Relaxed structures: AgNbO3/KTa0.25Nb0.75O3 on AgNbO3(001)

Each layer is strained to the substrate's lattice, and an alloy is one ordered cell. In a superlattice, the layers' middles were held while the interfaces relaxed.

Bulk KTa0.25Nb0.75O3, strained in its (001) plane, started from a⁻a⁻c⁻ tilts (KTa0.25Nb0.75O3), relaxed in r2SCAN:
{"group": "P4/mmm", "cell": {"a": 5.555, "c": 8.042}, "sites": [["K", "4i", 0, 0.5, 0.2503], ["Nb", "1b", 0, 0, 0.5], ["Nb", "1c", 0.5, 0.5, 0], ["Nb", "1d", 0.5, 0.5, 0.5], ["O", "2g", 0, 0, 0.2495], ["O", "2h", 0.5, 0.5, 0.2502], ["O", "4j", 0.25, 0.25, 0], ["O", "4k", 0.2499, 0.2499, 0.5], ["Ta", "1a", 0, 0, 0]]}

A superlattice of the two layers (11 Ag, 13 K, 21 Nb, 72 O and 3 Ta atoms), relaxed in r2SCAN:
120
Lattice="5.555 0 0 0 5.555 0 0.0002 0.0005 47.7652" pbc="T T T"
Nb 0.005 5.482 0.013
O 4.32 1.594 0.105
O 4.014 4.373 0.104
Ag 2.741 0.018 1.944
Ag 0.041 2.795 1.944
O 0.245 0.034 1.979
O 2.533 2.813 1.978
O 3.91 1.147 3.734
O 4.424 3.925 3.734
Nb 5.515 0.179 3.944
Nb 2.817 2.957 3.934
O 1.144 1.629 4.137
O 1.633 4.408 4.138
Ag 2.74 0.113 5.917
O 3.069 2.709 5.901
Ag 0.034 2.888 5.917
O 5.261 5.486 5.902
O 1.193 1.581 7.648
O 1.585 4.359 7.648
Nb 0 0 7.866
Nb 2.778 2.777 7.866
O 3.97 1.196 8.083
O 4.362 3.974 8.083
O 0.306 0.053 9.832
Ag 5.553 2.732 9.832
O 2.471 2.831 9.832
Ag 2.779 5.509 9.832
O 3.97 1.196 11.581
O 4.362 3.974 11.581
Nb 0 0 11.799
Nb 2.777 2.777 11.799
O 1.193 1.581 12.016
O 1.585 4.359 12.016
Ag 2.776 0.046 13.765
O 3.084 2.724 13.765
Ag 0.002 2.823 13.765
O 5.249 5.502 13.765
O 1.158 1.608 15.517
O 1.612 4.383 15.553
Nb 5.518 0.168 15.725
Nb 2.816 2.937 15.734
O 3.916 1.146 15.91
O 4.406 3.932 15.954
O 0.232 0.081 17.7
Ag 2.706 0.073 17.699
O 2.529 2.743 17.688
Ag 0.071 2.858 17.721
O 3.931 1.159 19.543
O 4.38 3.953 19.537
Nb 5.534 0.167 19.665
Nb 2.791 2.936 19.659
O 1.593 4.376 19.707
O 1.159 1.617 19.885
O 2.913 2.818 21.649
K 2.758 0.077 21.69
Ag 0.009 2.872 21.688
O 5.466 5.465 21.657
Ta 5.548 0.052 23.645
O 1.374 1.398 23.594
O 1.375 4.16 23.632
O 4.143 1.375 23.682
Nb 2.787 2.836 23.652
O 4.155 4.175 23.727
O 0.03 0.011 25.655
K 2.769 0.025 25.665
O 2.755 2.767 25.658
K 5.549 2.801 25.658
Nb 5.523 0.047 27.663
O 1.416 1.364 27.68
O 4.178 1.381 27.66
Nb 2.742 2.824 27.668
O 4.193 4.144 27.654
O 1.398 4.158 27.672
K 2.772 0.01 29.675
O 2.785 2.779 29.673
K 5.548 2.788 29.674
O 5.554 5.553 29.678
Ta 0 0 31.683
O 1.389 1.389 31.683
O 4.166 1.389 31.683
Nb 2.778 2.778 31.683
O 1.389 4.167 31.683
O 4.167 4.166 31.683
O 0 0 33.69
K 2.778 0 33.696
K 0 2.778 33.696
O 2.778 2.778 33.695
Nb 0 0 35.703
O 1.388 1.389 35.703
O 4.167 1.388 35.703
Nb 2.778 2.778 35.703
O 1.389 4.167 35.703
O 4.167 4.167 35.703
O 0 0 37.717
K 2.778 0 37.711
K 0 2.778 37.711
O 2.778 2.778 37.712
Ta 5.551 0.012 39.729
O 1.395 1.386 39.718
O 4.168 1.39 39.727
Nb 2.772 2.79 39.717
O 1.391 4.164 39.718
O 4.17 4.163 39.727
K 2.775 0.016 41.732
K 0 2.792 41.732
O 2.764 2.778 41.737
O 0.014 5.555 41.727
O 4.147 1.357 43.716
Nb 2.78 2.838 43.734
O 4.189 4.133 43.716
Nb 5.548 0.06 43.754
O 1.396 1.368 43.766
O 1.384 4.147 43.767
K 0.007 2.77 45.733
K 2.771 5.547 45.733
O 5.486 0.017 45.752
O 2.849 2.795 45.759
O 1.498 1.325 47.649
O 1.278 4.103 47.648
Nb 2.777 2.705 47.759
